Relaxed structures: Fm-3m LiBr(110) on Fddd Sc2Se3(001)

2 cells of LiBr(110) on 1 of Sc2Se3(001), with [1-12] along [110]; the film is strained by −0.1% and −0.4% in the plane and +0.3% along its normal. The learned potential PET-MAD placed the film on the substrate, for up to three pairs of terminations. DFT then relaxed up to 6 Å on each side of the interface, with the rest of the substrate held and the rest of the film rigid, and the same atoms of each slab alone.

The interface (20 Br, 20 Li, 16 Sc and 24 Se atoms), relaxed in r2SCAN+rVV10:
80
Lattice="6.6451 0 0 2.197 6.2713 0 0 0 53.76" pbc="T T F"
Se 2.344 1.654 6.731
Se 6.494 4.615 6.728
Sc 4.418 3.141 7.102
Sc 3.322 0.005 8.597
Sc 7.741 3.138 8.587
Se 5.552 1.521 8.736
Se 3.286 4.755 8.739
Se 2.226 1.606 10.547
Se 6.619 4.666 10.546
Sc 4.42 3.136 10.639
Se 5.53 1.603 12.518
Sc 1.099 3.136 12.495
Se 3.312 4.668 12.518
Sc 0 0 14.378
Se 2.2 1.583 14.405
Sc 4.421 3.136 14.432
Se 6.643 4.688 14.405
Se 5.566 1.554 16.292
Sc 1.099 3.136 16.315
Se 3.276 4.718 16.292
Sc 0 0 18.246
Se 2.178 1.582 18.269
Se 6.664 4.689 18.269
Sc 3.322 0 20.129
Se 5.544 1.552 20.156
Sc 1.099 3.136 20.183
Se 3.298 4.719 20.156
Se 2.213 1.532 22.043
Se 6.629 4.739 22.043
Sc 0 0 22.066
Sc 3.323 0 23.968
Se 5.527 1.537 24.005
Se 3.317 4.734 24.005
Sc 0.002 0 25.911
Se 2.229 1.564 25.885
Sc 4.423 3.136 25.888
Se 6.616 4.707 25.884
Sc 3.324 0 27.725
Se 5.491 1.549 27.77
Se 3.355 4.722 27.77
Li 4.425 3.135 29.69
Li 2.2 6.271 29.69
Br 2.239 1.525 29.762
Br 6.609 4.746 29.761
Li 3.327 0 31.657
Br 5.563 1.586 31.665
Li 1.103 3.135 31.715
Br 3.287 4.684 31.665
Br 2.219 1.562 33.598
Li 4.426 3.135 33.574
Br 6.633 4.708 33.597
Li 2.202 6.271 33.574
Li 3.329 0 35.518
Br 5.539 1.568 35.518
Li 1.105 3.136 35.518
Br 3.315 4.704 35.518
Li 0.006 0 37.447
Br 2.217 1.568 37.447
Li 4.427 3.136 37.447
Br 6.638 4.704 37.447
Li 3.329 0 39.376
Br 5.539 1.568 39.376
Li 1.105 3.136 39.376
Br 3.315 4.704 39.376
Li 0.006 0 41.305
Br 2.217 1.568 41.305
Li 4.427 3.136 41.305
Br 6.638 4.704 41.305
Li 3.327 0.007 43.128
Li 1.103 3.143 43.128
Br 5.541 1.568 43.215
Br 3.317 4.704 43.215
Br 2.217 1.574 45.104
Br 6.638 4.709 45.104
Li 0.008 0.009 45.334
Li 4.429 3.144 45.334
Li 3.329 0.008 46.729
Li 1.105 3.143 46.729
Br 5.536 1.57 47.109
Br 3.312 4.706 47.109

The strained slab of Fm-3m LiBr(110) alone (20 Br and 20 Li atoms), relaxed in r2SCAN+rVV10:
40
Lattice="6.6451 0 0 2.197 6.2713 0 0 0 30.72" pbc="T T F"
Br 2.209 1.564 6.665
Br 6.631 4.699 6.665
Li 4.419 3.134 7.041
Li 8.84 6.27 7.041
Li 3.324 0 8.441
Li 1.1 3.135 8.441
Br 5.533 1.566 8.669
Br 3.309 4.702 8.669
Br 2.212 1.561 10.554
Li 4.421 3.135 10.635
Br 6.633 4.696 10.554
Li 2.197 6.27 10.635
Br 5.535 1.561 12.465
Li 1.1 3.129 12.465
Br 3.311 4.697 12.465
Li 5.521 6.264 12.465
Br 2.212 1.561 14.394
Li 4.423 3.129 14.394
Br 6.634 4.697 14.394
Li 2.199 6.264 14.394
Br 5.535 1.561 16.323
Li 1.1 3.129 16.323
Br 3.311 4.697 16.323
Li 5.521 6.264 16.323
Br 2.212 1.561 18.252
Li 4.423 3.129 18.252
Br 6.634 4.697 18.252
Li 2.199 6.264 18.252
Li 3.322 0 20.075
Li 1.098 3.135 20.075
Br 5.536 1.561 20.162
Br 3.312 4.697 20.162
Br 2.212 1.566 22.051
Br 6.633 4.702 22.051
Li 0.003 0.002 22.28
Li 4.424 3.137 22.28
Li 3.325 0.001 23.676
Li 1.101 3.136 23.676
Br 5.531 1.563 24.055
Br 3.307 4.699 24.055
